Relaxed surfaces of NiCoSi2 (P21/m)

Miller indices refer to the conventional cell with roughly a = 5.2 Å, b = 3.2 Å, c = 5.7 Å, beta = 90.1°. A slab's termination, or an adsorbate's site, needn't be the most stable one. Unless it was free, the lattice is the bulk crystal's, which may come from another functional.

A (011) slab (8 Co, 8 Ni and 16 Si atoms), relaxed in r2SCAN:
32
Lattice="5.1236 0 0 0.0344 6.5721 0 0 0 24.1733" pbc="T T F"
Si 1.692 3.231 7.231
Si 0.984 6.486 7.279
Co 2.559 1.283 7.855
Ni 5.125 4.554 7.88
Ni 0.062 1.858 8.033
Co 2.507 5.125 8.137
Si 3.535 3.192 8.74
Si 4.154 6.506 8.764
Si 1.647 1.793 9.811
Si 0.985 5.092 9.846
Co 2.62 6.455 10.514
Ni 5.108 3.136 10.564
Co 2.565 3.715 10.756
Ni 0.021 0.402 10.852
Si 3.453 1.77 11.598
Si 4.123 5.063 11.615
Si 1.705 0.191 12.576
Si 1.07 3.469 12.558
Ni 0.014 1.559 13.321
Co 2.628 4.818 13.418
Ni 0.084 5.396 13.609
Co 2.573 2.078 13.66
Si 4.207 3.44 14.327
Si 3.511 0.167 14.363
Si 1.039 2.027 15.409
Si 1.658 5.341 15.433
Co 2.686 3.407 16.036
Ni 5.096 0.102 16.14
Co 2.599 0.677 16.318
Ni 0.067 3.979 16.293
Si 4.208 2.046 16.894
Si 3.5 5.302 16.942

A (11-1) slab (10 Co, 10 Ni and 20 Si atoms), relaxed in r2SCAN:
40
Lattice="6.0294 0 0 -1.6464 6.3626 0 0 0 25.987" pbc="T T F"
Ni 0.972 2.979 7.449
Si 4.89 2.359 7.792
Co 3.288 3.997 8.073
Si 1.199 5.094 8.059
Si -1.25 5.657 8.106
Si 2.622 1.748 8.312
Co 4.341 0.269 8.407
Ni 0.479 1.315 9.245
Ni -0.393 3.895 9.448
Si 3.412 3.452 10.189
Co 1.787 5.016 10.41
Si 4.851 0.416 10.572
Co 2.742 1.263 10.567
Si -0.363 5.898 10.559
Si 1.076 2.834 10.928
Ni 4.84 2.442 11.674
Ni 3.945 5.052 11.916
Si 1.698 4.606 12.615
Co 0.109 6.188 12.789
Si 3.058 1.624 12.858
Si 5.65 0.685 13.129
Co 0.922 2.484 13.198
Si -0.667 4.065 13.372
Ni 3.117 3.62 14.071
Ni 2.221 6.229 14.313
Si -0.044 5.837 15.059
Co -0.063 1.045 15.42
Si 3.856 1.892 15.415
Si 1.394 2.773 15.428
Co -0.755 3.656 15.577
Si 3.649 5.219 15.798
Ni 1.425 4.776 16.539
Ni 2.199 0.993 16.742
Co 4.367 2.039 17.58
Si 0.056 0.56 17.675
Si 2.282 3.014 17.881
Si -0.168 3.577 17.928
Co 3.773 4.674 17.914
Si 2.171 6.312 18.195
Ni 0.059 5.692 18.537

A (101) slab (6 Co, 6 Ni and 12 Si atoms), relaxed in r2SCAN:
24
Lattice="3.1785 0 0 0 7.6804 0 0 0 24.6235" pbc="T T F"
Si 2.384 5.081 7.058
Si 2.384 0.723 7.557
Co 0.795 6.741 7.679
Ni 2.384 2.951 7.894
Ni 0.795 1.289 9.213
Co 2.384 5.188 9.277
Si 0.795 3.568 9.435
Si 0.795 6.725 9.907
Si 2.384 0.976 10.842
Si 2.384 4.131 11.341
Co 0.795 2.532 11.542
Ni 2.384 6.409 11.583
Ni 0.795 4.667 13.04
Co 2.384 0.863 13.081
Si 0.795 6.944 13.283
Si 0.795 2.419 13.781
Si 2.384 4.35 14.717
Si 2.384 7.507 15.189
Co 0.795 5.887 15.347
Ni 2.384 2.106 15.411
Ni 0.795 0.444 16.729
Co 2.384 4.335 16.944
Si 0.795 2.672 17.066
Si 0.795 5.995 17.566

A (001) slab (12 Co, 12 Ni and 24 Si atoms), relaxed in r2SCAN:
48
Lattice="5.1236 0 0 0 6.3571 0 0 0 30.4428" pbc="T T F"
Si 3.876 3.949 7.168
Si 3.272 0.78 7.48
Ni 5.021 2.162 7.813
Ni 5.023 5.749 7.788
Co 2.527 2.635 8.327
Co 2.533 5.274 8.313
Si 1.225 0.769 8.871
Si 0.847 3.958 8.985
Si 4.078 2.416 9.918
Si 4.126 5.507 9.89
Co 2.632 0.746 10.539
Co 2.55 3.999 10.593
Ni 0.05 0.791 11.167
Ni 0.021 3.954 11.228
Si 1.692 2.358 11.876
Si 1.662 5.568 11.915
Si 3.514 0.781 12.705
Si 3.434 3.967 12.761
Ni 0 2.393 13.433
Ni 5.109 5.532 13.456
Co 2.566 2.304 14.052
Co 2.553 5.624 14.074
Si 1.057 3.958 14.743
Si 0.984 0.788 14.785
Si 4.201 2.376 15.602
Si 4.128 5.563 15.644
Co 2.619 0.86 16.335
Co 2.632 3.897 16.312
Ni 0.076 3.989 16.931
Ni 0.062 0.771 16.953
Si 1.751 5.554 17.626
Si 1.671 2.383 17.682
Si 3.493 0.806 18.51
Si 3.523 3.953 18.472
Ni 0.012 2.373 19.219
Ni 0.041 5.567 19.158
Co 2.553 2.418 19.847
Co 2.636 5.522 19.794
Si 1.107 0.748 20.468
Si 1.059 4.014 20.496
Si 4.338 5.563 21.402
Si 3.96 2.395 21.515
Co 2.658 0.529 22.059
Co 2.652 4.247 22.073
Ni 0.164 1.002 22.573
Ni 0.162 3.772 22.598
Si 1.914 2.384 22.906
Si 1.309 5.572 23.218
